Relaxed surfaces of InPd5Au4 (Cmmm)

Miller indices refer to the conventional cell with roughly a = 4.1 Å, b = 19.6 Å, c = 4.1 Å. A slab's termination, or an adsorbate's site, needn't be the most stable one. Unless it was free, the lattice is the bulk crystal's, which may come from another functional.

A (010) slab (4 Au, 1 In and 5 Pd atoms), relaxed in r2SCAN:
10
Lattice="4.1377 0 0 0 4.1063 0 0 0 21.9347" pbc="T T F"
Au 0 0 7.181
Au 2.069 2.053 7.172
Pd 2.069 0 9.099
Pd 0 2.053 9.099
In 0 0 10.967
Pd 2.069 2.053 10.967
Pd 2.069 0 12.836
Pd 0 2.053 12.836
Au 0 0 14.754
Au 2.069 2.053 14.762

A (010) slab with O added as an adsorbate (16 Au, 4 In, 1 O and 20 Pd atoms), relaxed in r2SCAN with the first 24 atoms held:
41
Lattice="-8.2755 0 0 -4.1377 -8.2126 0 0 0 21.9347" pbc="T T F"
Au -10.344 -6.159 5.922
Au -6.207 -6.159 5.922
Au -8.275 -4.106 5.931
Au -4.138 -4.106 5.931
Au -6.207 -2.053 5.922
Au -2.069 -2.053 5.922
Au -4.138 0 5.931
Au 0 0 5.931
Pd -8.275 -6.159 7.849
Pd -4.138 -6.159 7.849
Pd -6.207 -4.106 7.849
Pd -2.069 -4.106 7.849
Pd -8.275 -2.053 7.849
Pd -4.138 -2.053 7.849
Pd -6.207 0 7.849
Pd -2.069 0 7.849
Pd -10.344 -6.159 9.717
Pd -6.207 -6.159 9.717
In -8.275 -4.106 9.717
In -4.138 -4.106 9.717
Pd -6.207 -2.053 9.717
Pd -2.069 -2.053 9.717
In -4.138 0 9.717
In 0 0 9.717
Pd -2.069 0 11.543
Pd -8.274 -6.161 11.575
Pd -4.14 -6.161 11.576
Pd -6.207 -4.116 11.604
Pd -2.069 -4.097 11.604
Pd -8.278 -2.052 11.576
Pd -4.137 -2.052 11.575
Pd -6.208 0 11.626
Au -10.343 -6.127 13.517
Au -6.21 -6.086 13.534
Au -8.276 -4.105 13.496
Au -4.138 -4.107 13.496
Au -6.206 -2.086 13.517
Au -2.072 -2.126 13.534
Au -8.187 0 13.513
Au -4.225 0 13.509
O -2.054 0 14.306

A (010) slab with O added as an adsorbate (16 Au, 4 In, 1 O and 20 Pd atoms), relaxed in r2SCAN with the first 24 atoms held:
41
Lattice="-8.2755 0 0 -4.1377 -8.2126 0 0 0 21.9347" pbc="T T F"
Au -10.344 -6.159 5.922
Au -6.207 -6.159 5.922
Au -8.275 -4.106 5.931
Au -4.138 -4.106 5.931
Au -6.207 -2.053 5.922
Au -2.069 -2.053 5.922
Au -4.138 0 5.931
Au 0 0 5.931
Pd -8.275 -6.159 7.849
Pd -4.138 -6.159 7.849
Pd -6.207 -4.106 7.849
Pd -2.069 -4.106 7.849
Pd -8.275 -2.053 7.849
Pd -4.138 -2.053 7.849
Pd -6.207 0 7.849
Pd -2.069 0 7.849
Pd -10.344 -6.159 9.717
Pd -6.207 -6.159 9.717
In -8.275 -4.106 9.717
In -4.138 -4.106 9.717
Pd -6.207 -2.053 9.717
Pd -2.069 -2.053 9.717
In -4.138 0 9.717
In 0 0 9.717
Pd -4.138 -6.159 11.537
Pd -8.275 -6.159 11.645
Pd -10.332 -4.107 11.578
Pd -6.219 -4.107 11.578
Pd -4.138 -2.074 11.604
Pd -8.275 -2.032 11.604
Pd -6.194 0 11.578
Pd -2.081 0 11.578
Au -10.276 -6.159 13.534
Au -6.275 -6.159 13.534
Au -8.275 -4.073 13.503
Au -4.138 -4.036 13.506
Au -6.207 -2.053 13.517
Au -2.069 -2.053 13.517
Au -8.275 -0.07 13.506
Au -4.138 -0.033 13.503
O -4.138 -6.159 14.327

A (010) slab with O added as an adsorbate (16 Au, 4 In, 1 O and 20 Pd atoms), relaxed in r2SCAN with the first 24 atoms held:
41
Lattice="-8.2755 0 0 -4.1377 -8.2126 0 0 0 21.9347" pbc="T T F"
Au -10.344 -6.159 5.922
Au -6.207 -6.159 5.922
Au -8.275 -4.106 5.931
Au -4.138 -4.106 5.931
Au -6.207 -2.053 5.922
Au -2.069 -2.053 5.922
Au -4.138 0 5.931
Au 0 0 5.931
Pd -8.275 -6.159 7.849
Pd -4.138 -6.159 7.849
Pd -6.207 -4.106 7.849
Pd -2.069 -4.106 7.849
Pd -8.275 -2.053 7.849
Pd -4.138 -2.053 7.849
Pd -6.207 0 7.849
Pd -2.069 0 7.849
Pd -10.344 -6.159 9.717
Pd -6.207 -6.159 9.717
In -8.275 -4.106 9.717
In -4.138 -4.106 9.717
Pd -6.207 -2.053 9.717
Pd -2.069 -2.053 9.717
In -4.138 0 9.717
In 0 0 9.717
Pd -10.354 -8.196 11.607
Pd -6.187 -8.209 11.582
Pd -8.292 -6.164 11.59
Pd -4.119 -6.164 11.605
Pd -10.327 -4.123 11.585
Pd -6.215 -4.107 11.568
Pd -8.279 -2.037 11.581
Pd -4.14 -2.049 11.562
Au -6.238 -6.138 13.492
Au -8.265 -4.083 13.483
Au -4.163 -4.078 13.478
Au -6.196 -2.077 13.495
Au -2.092 -2.09 13.489
Au -4.093 -0.025 13.478
Au -10.237 -6.039 13.635
Au -0.116 -0.125 13.597
O -11.382 -7.204 14.79

A (010) slab with O2H added as an adsorbate (16 Au, 1 H, 4 In, 2 O and 20 Pd atoms), relaxed in r2SCAN with the first 24 atoms held:
43
Lattice="-8.2755 0 0 -4.1377 -8.2126 0 0 0 21.9347" pbc="T T F"
Au -10.344 -6.159 5.922
Au -6.207 -6.159 5.922
Au -8.275 -4.106 5.931
Au -4.138 -4.106 5.931
Au -6.207 -2.053 5.922
Au -2.069 -2.053 5.922
Au -4.138 0 5.931
Au 0 0 5.931
Pd -8.275 -6.159 7.849
Pd -4.138 -6.159 7.849
Pd -6.207 -4.106 7.849
Pd -2.069 -4.106 7.849
Pd -8.275 -2.053 7.849
Pd -4.138 -2.053 7.849
Pd -6.207 0 7.849
Pd -2.069 0 7.849
Pd -10.344 -6.159 9.717
Pd -6.207 -6.159 9.717
In -8.275 -4.106 9.717
In -4.138 -4.106 9.717
Pd -6.207 -2.053 9.717
Pd -2.069 -2.053 9.717
In -4.138 0 9.717
In 0 0 9.717
Pd -6.192 -8.185 11.619
Pd -8.264 -6.168 11.585
Pd -4.159 -6.171 11.608
Pd -6.219 -4.118 11.574
Pd -2.071 -4.111 11.564
Pd -8.275 -2.024 11.588
Pd -4.135 -2.04 11.565
Pd -6.228 -0.003 11.586
Au -10.315 -6.141 13.493
Au -8.314 -4.058 13.485
Au -4.124 -4.108 13.483
Au -6.158 -2.109 13.497
Au -2.095 -2.072 13.494
Au -4.155 -0.02 13.493
Au -6.325 -6.039 13.585
Au -8.133 -0.126 13.579
O -5.034 -7.186 15.073
H -2.42 -0.023 15.521
O -5.735 -8.02 16.002

A (010) slab with O2H added as an adsorbate (16 Au, 1 H, 4 In, 2 O and 20 Pd atoms), relaxed in r2SCAN with the first 24 atoms held:
43
Lattice="-8.2755 0 0 -4.1377 -8.2126 0 0 0 21.9347" pbc="T T F"
Au -10.344 -6.159 5.922
Au -6.207 -6.159 5.922
Au -8.275 -4.106 5.931
Au -4.138 -4.106 5.931
Au -6.207 -2.053 5.922
Au -2.069 -2.053 5.922
Au -4.138 0 5.931
Au 0 0 5.931
Pd -8.275 -6.159 7.849
Pd -4.138 -6.159 7.849
Pd -6.207 -4.106 7.849
Pd -2.069 -4.106 7.849
Pd -8.275 -2.053 7.849
Pd -4.138 -2.053 7.849
Pd -6.207 0 7.849
Pd -2.069 0 7.849
Pd -10.344 -6.159 9.717
Pd -6.207 -6.159 9.717
In -8.275 -4.106 9.717
In -4.138 -4.106 9.717
Pd -6.207 -2.053 9.717
Pd -2.069 -2.053 9.717
In -4.138 0 9.717
In 0 0 9.717
Pd -10.365 -8.197 11.611
Pd -8.283 -6.178 11.573
Pd -4.121 -6.181 11.604
Pd -10.339 -4.118 11.571
Pd -6.212 -4.102 11.565
Pd -8.276 -2.02 11.597
Pd -4.138 -2.032 11.566
Pd -2.027 -0.004 11.606
Au -10.26 -6.086 13.538
Au -6.234 -6.126 13.495
Au -8.249 -4.067 13.49
Au -4.151 -4.117 13.477
Au -6.173 -2.067 13.498
Au -2.117 -2.111 13.506
Au -4.12 -0.006 13.485
Au -0.11 -0.065 13.591
O -11.964 -8.01 15.58
O -11.147 -6.847 15.76
H -3.529 -6.174 16.002
